Relaxed structures from a DFT study of the etch step (*Cl)2(*O)3AlCl → the surface without it + AlCl3(g) (AlCl3 leaving; once the site has reacted with 3 HCl) on bare α-Al2O3(0001)

They can include metastable forms and reference structures, such as a clean host or a free molecule. Learned potentials proposed many of the starting structures, and made any amorphous part.

A slab (Al56Cl2H2O84), relaxed in r2SCAN+rVV10 with the first 35 atoms held:
144
Lattice="12.5758 0 0 -6.2879 10.891 0 0 0 22.5" pbc="T T F"
Al 0.001 0 6
Al 8.085 1.556 6
Al 3.594 3.112 6
Al -0.897 4.668 6
Al 7.187 6.224 6
Al 2.696 7.78 6
Al -1.796 9.335 6
O 11.002 0.59 6.137
O 1.299 1.069 6.137
O 3.871 1.453 6.137
O 6.511 2.146 6.137
O 9.383 2.625 6.137
O -0.621 3.009 6.137
O 2.019 3.702 6.137
O 4.892 4.181 6.137
O 7.464 4.565 6.137
O -2.472 5.258 6.137
O 0.401 5.737 6.137
O 2.972 6.121 6.137
O 5.612 6.814 6.137
O -4.091 7.293 6.137
O -1.519 7.677 6.137
O 1.121 8.369 6.137
O 3.994 8.848 6.137
O 6.565 9.233 6.137
O -3.37 9.925 6.137
O -0.498 10.404 6.137
O 2.074 10.789 6.137
Al 5.391 1.038 7.002
Al 0.899 2.594 7.002
Al 8.984 4.149 7.002
Al 4.492 5.705 7.002
Al 0.001 7.261 7.002
Al -4.491 8.817 7.002
Al 3.594 10.373 7.002
Al 2.693 0.52 7.282
Al 10.781 2.073 7.284
Al 6.291 3.631 7.284
Al 1.797 5.187 7.282
Al -2.696 6.742 7.282
Al 5.391 8.299 7.283
Al 0.901 9.855 7.284
O 4.279 0.066 8.283
O 6.79 0.564 8.284
O 9.594 0.933 8.279
O -0.216 1.621 8.279
O 2.303 2.12 8.28
O 5.099 2.489 8.287
O 7.865 3.172 8.284
O 10.381 3.671 8.275
O 0.616 4.047 8.282
O 3.377 4.734 8.282
O 5.892 5.227 8.283
O 8.695 5.598 8.279
O -1.109 6.287 8.28
O 1.404 6.788 8.284
O 4.207 7.158 8.28
O 6.973 7.835 8.278
O -3.086 8.333 8.276
O -0.285 8.714 8.285
O 2.478 9.399 8.281
O 4.992 9.897 8.277
O -4.777 10.264 8.272
Al 8.09 1.555 9.179
Al 3.588 3.119 9.166
Al -0.902 4.663 9.158
Al 7.191 6.219 9.178
Al 2.702 7.788 9.174
Al -1.795 9.33 9.168
Al -6.287 10.887 9.171
Al 5.389 1.042 9.578
Al 0.886 2.594 9.614
Al 8.981 4.146 9.593
Al 4.504 5.711 9.584
Al 0.004 7.258 9.583
Al -4.502 8.804 9.582
Al 3.601 10.38 9.592
O 1.122 0.968 10.443
O -3.18 9.801 10.438
O 8.372 0.108 10.474
O 11.184 0.49 10.474
O 3.853 1.667 10.489
O 6.666 2.033 10.496
O 9.196 2.527 10.477
O -0.618 3.238 10.468
O 2.199 3.579 10.491
O 4.7 4.087 10.479
O 7.468 4.773 10.479
O -2.296 5.155 10.463
O 0.229 5.628 10.474
O 2.985 6.332 10.467
O 5.79 6.705 10.481
O 8.304 7.192 10.475
O -1.498 7.883 10.488
O 1.291 8.254 10.491
O 3.806 8.754 10.476
O 6.567 9.441 10.454
O -0.684 10.324 10.487
Al 2.669 0.478 11.354
Al 1.822 5.187 11.404
Al 10.811 2.078 11.498
Al 6.283 3.639 11.481
Al -2.695 6.741 11.476
Al 5.4 8.316 11.471
Al 0.91 9.864 11.477
Al -0.915 4.644 11.715
Al 0.005 0.043 11.759
Al 8.106 1.565 11.759
Al 3.566 3.135 11.751
Al 7.19 6.231 11.761
Al 2.696 7.778 11.763
Al -1.805 9.351 11.757
O -4.738 10.467 12.527
O 4.062 0.023 12.588
O 6.985 0.452 12.624
O 9.615 1.137 12.627
O -0.371 1.562 12.609
O 5.072 2.697 12.63
O 7.681 3.086 12.629
O -2.028 3.568 12.606
O 0.656 4.163 12.617
O 3.183 4.657 12.616
O 6.063 5.12 12.627
O 8.712 5.806 12.625
O -1.271 6.171 12.608
O 1.549 6.643 12.609
O 4.215 7.367 12.623
O 6.797 7.759 12.627
O -2.919 8.239 12.622
O -0.286 8.948 12.629
O 2.305 9.303 12.628
O 5.181 9.796 12.615
Al 5.413 1.042 12.71
O 2.386 2.053 12.729
Al 8.981 4.15 12.831
Al 4.493 5.712 12.802
Al -0.012 7.289 12.75
Al 3.606 10.373 12.816
Al -4.491 8.831 12.851
H 2.781 1.55 13.47
H 0.686 4.675 13.451
Al 0.709 2.414 13.667
Cl 1.495 0.988 15.221
Cl 0.032 3.81 15.278

A slab (Al56Cl2H2O84), relaxed in r2SCAN+rVV10 with the first 35 atoms held:
144
Lattice="12.5758 0 0 -6.2879 10.891 0 0 0 22.5" pbc="T T F"
Al 0.001 0 6
Al 8.085 1.556 6
Al 3.594 3.112 6
Al -0.897 4.668 6
Al 7.187 6.224 6
Al 2.696 7.78 6
Al -1.796 9.335 6
O 11.002 0.59 6.137
O 1.299 1.069 6.137
O 3.871 1.453 6.137
O 6.511 2.146 6.137
O 9.383 2.625 6.137
O -0.621 3.009 6.137
O 2.019 3.702 6.137
O 4.892 4.181 6.137
O 7.464 4.565 6.137
O -2.472 5.258 6.137
O 0.401 5.737 6.137
O 2.972 6.121 6.137
O 5.612 6.814 6.137
O -4.091 7.293 6.137
O -1.519 7.677 6.137
O 1.121 8.369 6.137
O 3.994 8.848 6.137
O 6.565 9.233 6.137
O -3.37 9.925 6.137
O -0.498 10.404 6.137
O 2.074 10.789 6.137
Al 5.391 1.038 7.002
Al 0.899 2.594 7.002
Al 8.984 4.149 7.002
Al 4.492 5.705 7.002
Al 0.001 7.261 7.002
Al -4.491 8.817 7.002
Al 3.594 10.373 7.002
Al 2.699 0.527 7.282
Al 10.779 2.077 7.286
Al 6.287 3.628 7.286
Al 1.797 5.184 7.284
Al -2.693 6.737 7.283
Al 5.385 8.297 7.282
Al 0.902 9.855 7.285
O 4.265 0.046 8.295
O 6.789 0.558 8.283
O 9.597 0.93 8.284
O -0.219 1.625 8.277
O 2.298 2.111 8.278
O 5.099 2.483 8.278
O 7.869 3.178 8.284
O 10.376 3.678 8.276
O 0.609 4.046 8.274
O 3.381 4.732 8.274
O 5.89 5.224 8.275
O 8.688 5.62 8.299
O -1.114 6.288 8.275
O 1.404 6.787 8.281
O 4.208 7.159 8.275
O 6.976 7.838 8.286
O -3.086 8.348 8.285
O -0.279 8.711 8.277
O 2.488 9.398 8.282
O 5.014 9.89 8.298
O -4.787 10.262 8.275
Al 0.002 0.031 9.17
Al 8.087 1.558 9.182
Al 3.59 3.115 9.179
Al -0.899 4.664 9.16
Al 7.158 6.209 9.193
Al 2.705 7.781 9.175
Al -1.766 9.319 9.187
Al -4.492 8.823 9.485
Al 5.385 1.04 9.592
Al 0.895 2.595 9.627
Al 8.981 4.149 9.602
Al 4.489 5.694 9.59
Al 0.011 7.254 9.587
Al 3.594 10.37 9.601
O 1.108 0.94 10.449
O 2.203 3.602 10.443
O 8.365 0.104 10.479
O 11.193 0.473 10.472
O 3.865 1.662 10.465
O 6.681 2.036 10.474
O 9.202 2.528 10.486
O -0.625 3.231 10.465
O 4.698 4.079 10.475
O 7.466 4.791 10.482
O -2.296 5.157 10.472
O 0.221 5.627 10.462
O 2.977 6.335 10.46
O 5.781 6.688 10.468
O 8.304 7.287 10.546
O -1.494 7.882 10.47
O 1.296 8.26 10.483
O 3.815 8.745 10.482
O -3.281 9.783 10.545
O -0.709 10.301 10.479
O 6.659 9.397 10.566
Al 1.817 5.177 11.394
Al 2.692 0.592 11.454
Al 10.815 2.085 11.524
Al 6.256 3.615 11.481
Al -2.657 6.72 11.516
Al 5.368 8.271 11.524
Al 0.897 9.861 11.482
Al -0.904 4.632 11.724
Al 12.533 0.056 11.757
Al 8.087 1.559 11.759
Al 3.526 3.103 11.788
Al 7.155 6.184 11.806
Al 2.68 7.774 11.762
Al -1.794 9.335 11.796
Al -4.488 8.714 12.073
O 6.946 0.456 12.618
O 9.606 1.133 12.629
O -0.35 1.566 12.622
O 2.389 2.004 12.599
O 5.076 2.688 12.622
O 7.672 3.079 12.626
O -2.021 3.565 12.631
O 0.651 4.162 12.577
O 3.164 4.648 12.609
O 6.03 5.089 12.646
O 8.708 5.779 12.613
O -1.256 6.152 12.63
O 1.548 6.639 12.604
O 4.186 7.343 12.64
O 6.775 7.734 12.595
O -2.92 8.209 12.584
O -0.27 8.926 12.64
O 2.295 9.303 12.632
O 5.157 9.795 12.612
O -4.762 10.402 12.595
O -2.215 10.877 12.609
Al 5.372 1.041 12.839
Al 8.979 4.13 12.838
Al -0.006 7.271 12.807
Al 4.465 5.69 12.853
Al 3.59 10.371 12.851
H 0.753 4.61 13.447
Al 0.938 2.344 13.561
H -4.733 10.669 13.594
Cl 1.233 0.651 15.123
Cl 0.837 3.781 15.283

A slab (Al56Cl3H3O84), relaxed in r2SCAN+rVV10 with the first 35 atoms held:
146
Lattice="12.5758 0 0 -6.2879 10.891 0 0 0 22.5" pbc="T T F"
Al 0.001 0 6
Al 8.085 1.556 6
Al 3.594 3.112 6
Al -0.897 4.668 6
Al 7.187 6.224 6
Al 2.696 7.78 6
Al -1.796 9.335 6
O 11.002 0.59 6.137
O 1.299 1.069 6.137
O 3.871 1.453 6.137
O 6.511 2.146 6.137
O 9.383 2.625 6.137
O -0.621 3.009 6.137
O 2.019 3.702 6.137
O 4.892 4.181 6.137
O 7.464 4.565 6.137
O -2.472 5.258 6.137
O 0.401 5.737 6.137
O 2.972 6.121 6.137
O 5.612 6.814 6.137
O -4.091 7.293 6.137
O -1.519 7.677 6.137
O 1.121 8.369 6.137
O 3.994 8.848 6.137
O 6.565 9.233 6.137
O -3.37 9.925 6.137
O -0.498 10.404 6.137
O 2.074 10.789 6.137
Al 5.391 1.038 7.002
Al 0.899 2.594 7.002
Al 8.984 4.149 7.002
Al 4.492 5.705 7.002
Al 0.001 7.261 7.002
Al -4.491 8.817 7.002
Al 3.594 10.373 7.002
Al 2.704 0.524 7.28
Al 10.775 2.076 7.284
Al 6.29 3.63 7.284
Al 1.798 5.185 7.281
Al -2.695 6.739 7.284
Al 5.385 8.295 7.286
Al 0.9 9.856 7.285
O 4.264 0.043 8.281
O 6.794 0.553 8.276
O 9.601 0.925 8.284
O -0.22 1.631 8.289
O 2.284 2.115 8.276
O 5.106 2.485 8.256
O 7.878 3.182 8.275
O 10.38 3.674 8.276
O 0.605 4.046 8.284
O 3.374 4.731 8.263
O 5.893 5.228 8.276
O 8.69 5.624 8.301
O -1.114 6.283 8.278
O 1.399 6.779 8.285
O 4.206 7.16 8.276
O 6.981 7.85 8.289
O -3.083 8.351 8.287
O -0.279 8.701 8.273
O 2.489 9.389 8.286
O 5.019 9.886 8.309
O -4.791 10.271 8.287
Al 3.599 3.115 9.123
Al 0 0.04 9.172
Al 8.085 1.556 9.183
Al -0.911 4.661 9.153
Al 7.163 6.219 9.207
Al 2.701 7.774 9.182
Al -1.76 9.324 9.19
Al -4.486 8.826 9.488
Al 5.406 1.035 9.615
Al 0.899 2.597 9.634
Al 8.96 4.151 9.602
Al 4.512 5.701 9.61
Al 0.003 7.255 9.573
Al 3.587 10.353 9.602
O 3.846 1.673 10.382
O 6.711 2.049 10.432
O 4.686 4.069 10.443
O 2.978 6.319 10.44
O 5.801 6.706 10.449
O -0.715 10.279 10.443
O 8.373 0.09 10.48
O 11.196 0.464 10.475
O 1.095 0.952 10.499
O 9.204 2.525 10.47
O -0.619 3.22 10.498
O 2.187 3.618 10.467
O 7.463 4.793 10.486
O -2.299 5.145 10.473
O 0.216 5.609 10.482
O 8.308 7.299 10.547
O -1.487 7.86 10.483
O 1.281 8.231 10.5
O 3.815 8.734 10.5
O -3.289 9.794 10.542
O 6.688 9.401 10.632
Al 1.837 5.214 11.331
Al 2.745 0.607 11.435
Al 10.743 2.078 11.456
Al 6.261 3.604 11.515
Al -2.68 6.729 11.521
Al 0.867 9.882 11.5
Al 5.344 8.208 11.577
Al 3.678 3.066 11.659
Al -0.942 4.613 11.714
Al 12.529 0.025 11.766
Al 8.028 1.542 11.775
Al 7.095 6.157 11.837
Al 2.702 7.743 11.783
Al -1.801 9.387 11.817
Al -4.504 8.706 12.055
O 5.125 2.61 12.54
O 4.088 0.041 12.563
O 6.895 0.454 12.578
O 9.594 1.119 12.618
O -0.397 1.558 12.621
O 2.474 2.032 12.566
O 7.682 3.079 12.627
O -2.04 3.544 12.637
O 5.938 5.076 12.603
O 8.689 5.781 12.614
O -1.256 6.138 12.632
O 1.543 6.596 12.584
O 4.18 7.228 12.609
Al -0.01 7.291 12.641
O 6.774 7.726 12.62
O -2.93 8.228 12.579
O -0.287 8.941 12.636
O 2.269 9.262 12.636
O 5.135 9.79 12.642
O 3.114 4.509 12.73
O -4.759 10.422 12.663
O 0.584 4.24 12.782
Al 3.542 10.344 12.822
Al 8.964 4.137 12.866
Al 5.377 1.032 13.267
Al 4.46 5.651 13.334
H -0.716 1.616 13.524
H 0.416 4.895 13.479
Al 1.95 3.308 13.558
H -4.494 10.685 13.554
Cl 5.286 1.058 15.382
Cl 4.311 5.599 15.434
Cl 1.425 3.099 15.559

A slab (Al56Cl3H3O84), relaxed in r2SCAN+rVV10 with the first 35 atoms held:
146
Lattice="12.5758 0 0 -6.2879 10.891 0 0 0 22.5" pbc="T T F"
Al 0.001 0 6
Al 8.085 1.556 6
Al 3.594 3.112 6
Al -0.897 4.668 6
Al 7.187 6.224 6
Al 2.696 7.78 6
Al -1.796 9.335 6
O 11.002 0.59 6.137
O 1.299 1.069 6.137
O 3.871 1.453 6.137
O 6.511 2.146 6.137
O 9.383 2.625 6.137
O -0.621 3.009 6.137
O 2.019 3.702 6.137
O 4.892 4.181 6.137
O 7.464 4.565 6.137
O -2.472 5.258 6.137
O 0.401 5.737 6.137
O 2.972 6.121 6.137
O 5.612 6.814 6.137
O -4.091 7.293 6.137
O -1.519 7.677 6.137
O 1.121 8.369 6.137
O 3.994 8.848 6.137
O 6.565 9.233 6.137
O -3.37 9.925 6.137
O -0.498 10.404 6.137
O 2.074 10.789 6.137
Al 5.391 1.038 7.002
Al 0.899 2.594 7.002
Al 8.984 4.149 7.002
Al 4.492 5.705 7.002
Al 0.001 7.261 7.002
Al -4.491 8.817 7.002
Al 3.594 10.373 7.002
Al 2.701 0.526 7.279
Al 10.776 2.079 7.281
Al 6.288 3.63 7.285
Al 1.798 5.186 7.288
Al -2.693 6.736 7.285
Al 5.382 8.295 7.281
Al 0.903 9.852 7.283
O 4.265 0.043 8.298
O 6.787 0.552 8.279
O 9.595 0.925 8.271
O -0.214 1.63 8.272
O 2.298 2.11 8.283
O 5.099 2.482 8.273
O 7.867 3.181 8.278
O 10.379 3.685 8.274
O 0.612 4.049 8.28
O 3.378 4.731 8.274
O 5.885 5.226 8.27
O 8.689 5.627 8.302
O -1.116 6.294 8.28
O 1.401 6.786 8.286
O 4.204 7.153 8.272
O 6.977 7.842 8.292
O -3.085 8.351 8.29
O -0.277 8.711 8.28
O 2.485 9.394 8.284
O 5.02 9.88 8.29
O -4.784 10.266 8.283
Al 0.001 0.033 9.153
Al 8.085 1.554 9.167
Al 3.597 3.12 9.174
Al -0.902 4.679 9.167
Al 7.147 6.207 9.195
Al 2.704 7.77 9.187
Al -1.756 9.315 9.19
Al -4.489 8.814 9.485
Al 5.396 1.036 9.585
Al 0.909 2.614 9.618
Al 8.971 4.168 9.616
Al 4.481 5.702 9.597
Al 0.014 7.257 9.602
Al 3.578 10.339 9.607
O 11.195 0.463 10.404
O 9.212 2.513 10.433
O -0.633 3.231 10.441
O 8.378 0.122 10.488
O 1.087 0.956 10.475
O 3.873 1.661 10.45
O 6.683 2.031 10.456
O 2.211 3.6 10.459
O 4.701 4.08 10.474
O 7.451 4.809 10.455
O -2.288 5.137 10.496
O 0.215 5.632 10.476
O 2.974 6.326 10.478
O 5.775 6.695 10.472
O -1.498 7.885 10.483
O 1.297 8.27 10.494
O 3.815 8.72 10.46
O -0.708 10.306 10.492
O 8.307 7.29 10.559
O 6.692 9.404 10.602
O -3.291 9.789 10.552
Al 10.791 2.057 11.276
Al 2.703 0.579 11.386
Al 6.283 3.621 11.466
Al 1.803 5.191 11.458
Al 5.357 8.274 11.535
Al 0.929 9.869 11.51
Al -2.675 6.697 11.552
Al 12.484 0.061 11.767
Al 8.102 1.575 11.757
Al 3.548 3.128 11.77
Al -0.91 4.625 11.756
Al 7.17 6.172 11.818
Al 2.693 7.811 11.78
Al -1.786 9.324 11.804
Al -4.507 8.719 12.057
O 7.697 3.112 12.533
O 0.64 4.203 12.541
O 6.967 0.47 12.626
O -0.505 1.547 12.604
O 2.419 1.964 12.584
O 5.077 2.682 12.606
O 3.171 4.64 12.639
O 6.033 5.084 12.646
O 8.712 5.737 12.618
O 1.569 6.677 12.628
O 6.775 7.73 12.605
O -2.939 8.223 12.594
O 2.331 9.348 12.635
O 5.106 9.796 12.552
O -4.791 10.431 12.644
O -2.227 10.885 12.605
O 9.646 1.177 12.663
H 1.509 2.297 12.675
O 10.526 3.511 12.678
O -1.273 6.152 12.655
O 4.189 7.348 12.656
O -0.265 8.925 12.653
Al 5.385 1.038 12.802
Al 4.472 5.695 12.841
Al -0.003 7.261 12.808
Al 8.911 4.135 13.201
Al 3.605 10.37 13.179
H 0.747 4.173 13.499
H -4.575 10.738 13.533
Al 10.991 2.147 13.893
Cl 10.402 0.159 15.225
Cl 9.154 3.434 15.243
Cl -0.126 2.924 15.309

A slab (Al55H3O84), relaxed in r2SCAN+rVV10 with the first 35 atoms held:
142
Lattice="12.5758 0 0 -6.2879 10.891 0 0 0 22.5" pbc="T T F"
Al 0.001 0 6
Al 8.085 1.556 6
Al 3.594 3.112 6
Al -0.897 4.668 6
Al 7.187 6.224 6
Al 2.696 7.78 6
Al -1.796 9.335 6
O 11.002 0.59 6.137
O 1.299 1.069 6.137
O 3.871 1.453 6.137
O 6.511 2.146 6.137
O 9.383 2.625 6.137
O -0.621 3.009 6.137
O 2.019 3.702 6.137
O 4.892 4.181 6.137
O 7.464 4.565 6.137
O -2.472 5.258 6.137
O 0.401 5.737 6.137
O 2.972 6.121 6.137
O 5.612 6.814 6.137
O -4.091 7.293 6.137
O -1.519 7.677 6.137
O 1.121 8.369 6.137
O 3.994 8.848 6.137
O 6.565 9.233 6.137
O -3.37 9.925 6.137
O -0.498 10.404 6.137
O 2.074 10.788 6.137
Al 5.39 1.038 7.002
Al 0.899 2.594 7.002
Al 8.984 4.149 7.002
Al 4.492 5.705 7.002
Al 0.001 7.261 7.002
Al -4.49 8.817 7.002
Al 3.594 10.373 7.002
Al 2.701 0.529 7.283
Al 10.777 2.082 7.282
Al 6.286 3.629 7.286
Al 1.797 5.183 7.29
Al -2.691 6.735 7.285
Al 5.384 8.295 7.281
Al 0.901 9.853 7.283
O 4.265 0.04 8.294
O 6.789 0.555 8.283
O 9.596 0.928 8.282
O -0.224 1.632 8.266
O 2.298 2.112 8.282
O 5.101 2.482 8.276
O 7.869 3.177 8.283
O 10.377 3.68 8.278
O 0.608 4.048 8.28
O 3.384 4.733 8.275
O 5.894 5.226 8.273
O 8.688 5.621 8.3
O -1.114 6.288 8.28
O 1.404 6.785 8.281
O 4.21 7.16 8.278
O 6.975 7.84 8.294
O -3.087 8.349 8.287
O -0.278 8.711 8.276
O 2.492 9.395 8.282
O 5.018 9.887 8.297
O -4.791 10.259 8.277
Al -0.004 0.051 9.14
Al 8.086 1.557 9.178
Al 3.597 3.121 9.202
Al -0.899 4.667 9.185
Al 7.158 6.205 9.195
Al 2.702 7.772 9.177
Al -1.762 9.315 9.186
Al -4.489 8.819 9.485
Al 5.387 1.038 9.583
Al 0.908 2.608 9.632
Al 8.985 4.151 9.597
Al 4.485 5.69 9.592
Al 0.012 7.249 9.592
Al 3.587 10.359 9.591
O 1.087 0.919 10.428
O 3.879 1.652 10.449
O 2.21 3.611 10.447
O 8.366 0.099 10.478
O 11.185 0.452 10.459
O 6.68 2.028 10.474
O 9.202 2.525 10.48
O -0.622 3.217 10.469
O 4.705 4.085 10.475
O 7.471 4.786 10.484
O -2.295 5.144 10.483
O 0.219 5.636 10.478
O 2.982 6.336 10.471
O 5.783 6.683 10.476
O -1.5 7.885 10.467
O 1.3 8.266 10.472
O 3.824 8.746 10.488
O -0.715 10.301 10.486
O 8.307 7.282 10.55
O 6.682 9.377 10.612
O -3.297 9.781 10.561
Al 2.686 0.617 11.432
Al 10.812 2.089 11.49
Al 6.238 3.608 11.479
Al 1.809 5.188 11.455
Al -2.648 6.706 11.52
Al 5.375 8.248 11.538
Al 0.893 9.848 11.48
Al 12.525 0.004 11.72
Al 8.086 1.55 11.755
Al 3.464 3.068 11.845
Al -0.862 4.61 11.783
Al 7.166 6.173 11.811
Al 2.691 7.781 11.757
Al -1.797 9.321 11.8
Al -4.485 8.704 12.059
O 6.945 0.447 12.615
O 9.623 1.132 12.612
O -0.358 1.504 12.607
H 0.547 1.903 12.645
O 2.31 1.962 12.558
O 5.061 2.679 12.621
O 7.668 3.066 12.62
O -2.015 3.54 12.632
O 0.669 4.292 12.619
O 3.174 4.64 12.634
O 8.714 5.769 12.619
O -1.266 6.155 12.636
O 1.58 6.683 12.614
O 4.196 7.342 12.645
O 6.787 7.721 12.611
O -2.926 8.202 12.593
O -0.272 8.906 12.637
O 2.291 9.306 12.628
O 5.158 9.781 12.622
O -4.781 10.396 12.641
O -2.23 10.858 12.624
O 6.043 5.079 12.65
Al 5.363 1.03 12.781
Al 8.983 4.115 12.788
Al 4.476 5.683 12.81
Al 0.008 7.247 12.81
Al 3.587 10.367 12.805
H 1.09 3.48 12.934
H -4.549 10.789 13.491

A slab (Al55H3O84), relaxed in r2SCAN+rVV10 with the first 35 atoms held:
142
Lattice="12.5758 0 0 -6.2879 10.891 0 0 0 22.5" pbc="T T F"
Al 0.001 0 6
Al 8.085 1.556 6
Al 3.594 3.112 6
Al -0.897 4.668 6
Al 7.187 6.224 6
Al 2.696 7.78 6
Al -1.796 9.335 6
O 11.002 0.59 6.137
O 1.299 1.069 6.137
O 3.871 1.453 6.137
O 6.511 2.146 6.137
O 9.383 2.625 6.137
O -0.621 3.009 6.137
O 2.019 3.702 6.137
O 4.892 4.181 6.137
O 7.464 4.565 6.137
O -2.472 5.258 6.137
O 0.401 5.737 6.137
O 2.972 6.121 6.137
O 5.612 6.814 6.137
O -4.091 7.293 6.137
O -1.519 7.677 6.137
O 1.121 8.369 6.137
O 3.994 8.848 6.137
O 6.565 9.233 6.137
O -3.37 9.925 6.137
O -0.498 10.404 6.137
O 2.074 10.789 6.137
Al 5.391 1.038 7.002
Al 0.899 2.594 7.002
Al 8.984 4.149 7.002
Al 4.492 5.705 7.002
Al 0.001 7.261 7.002
Al -4.491 8.817 7.002
Al 3.594 10.373 7.002
Al 2.699 0.528 7.278
Al 10.779 2.08 7.287
Al 6.288 3.628 7.285
Al 1.795 5.184 7.288
Al -2.692 6.734 7.284
Al 5.384 8.297 7.282
Al 0.904 9.853 7.284
O 4.27 0.045 8.29
O 6.796 0.559 8.284
O 9.603 0.929 8.282
O -0.219 1.63 8.274
O 2.301 2.114 8.275
O 5.102 2.484 8.275
O 7.868 3.176 8.284
O 10.372 3.684 8.273
O 0.611 4.05 8.278
O 3.376 4.731 8.279
O 5.885 5.222 8.278
O 8.681 5.621 8.299
O -1.115 6.29 8.277
O 1.404 6.787 8.283
O 4.205 7.156 8.281
O 6.971 7.837 8.292
O -3.088 8.345 8.28
O -0.277 8.713 8.276
O 2.494 9.396 8.284
O 5.023 9.884 8.3
O -4.791 10.257 8.276
Al 0 0.044 9.169
Al 8.101 1.56 9.185
Al 3.589 3.115 9.176
Al -0.902 4.668 9.175
Al 7.151 6.202 9.195
Al 2.701 7.776 9.183
Al -1.764 9.317 9.181
Al -4.492 8.814 9.476
Al 5.405 1.037 9.573
Al 0.882 2.609 9.633
Al 8.982 4.147 9.602
Al 4.473 5.694 9.597
Al 0.012 7.253 9.592
Al 3.605 10.366 9.599
O 1.131 0.926 10.421
O 3.886 1.657 10.442
O -0.641 3.251 10.446
O 8.379 0.102 10.479
O 11.206 0.451 10.463
O 6.677 2.029 10.479
O 9.199 2.531 10.489
O 2.195 3.585 10.473
O 4.689 4.076 10.48
O 7.459 4.786 10.486
O -2.313 5.17 10.476
O 0.211 5.648 10.48
O 2.971 6.322 10.487
O 5.774 6.685 10.478
O 8.294 7.286 10.547
O -1.502 7.893 10.464
O 1.301 8.264 10.478
O 3.826 8.744 10.491
O -3.264 9.782 10.508
O -0.699 10.306 10.482
O 6.71 9.383 10.63
Al 2.729 0.55 11.343
Al 6.245 3.605 11.48
Al 1.768 5.151 11.497
Al -2.681 6.729 11.514
Al 5.366 8.274 11.546
Al 0.909 9.852 11.48
Al 10.871 2.102 11.57
Al -0.04 0.105 11.791
Al 8.109 1.56 11.756
Al 3.508 3.101 11.784
Al -0.922 4.668 11.75
Al 7.136 6.175 11.812
Al 2.681 7.767 11.762
Al -1.786 9.31 11.789
Al -4.53 8.705 12.048
O 6.967 0.447 12.614
O 9.622 1.143 12.636
O -0.273 1.624 12.571
O 2.407 1.905 12.566
H 1.421 1.99 12.634
O 5.05 2.667 12.614
O 7.654 3.068 12.628
O -2.04 3.584 12.636
O 0.576 4.281 12.635
O 3.157 4.619 12.644
O 6.015 5.073 12.646
O 8.686 5.785 12.619
O -1.305 6.199 12.63
O 1.562 6.661 12.627
O 6.763 7.716 12.621
O -2.956 8.231 12.572
O -0.267 8.911 12.64
O 2.304 9.304 12.627
O 5.175 9.804 12.633
O -4.749 10.405 12.629
O -2.217 10.861 12.588
O 4.186 7.345 12.654
Al 5.386 1.022 12.752
Al 8.957 4.132 12.801
Al 4.45 5.684 12.812
Al -0.003 7.25 12.818
Al 3.597 10.377 12.813
H 0.478 3.34 12.864
H -4.481 10.73 13.495
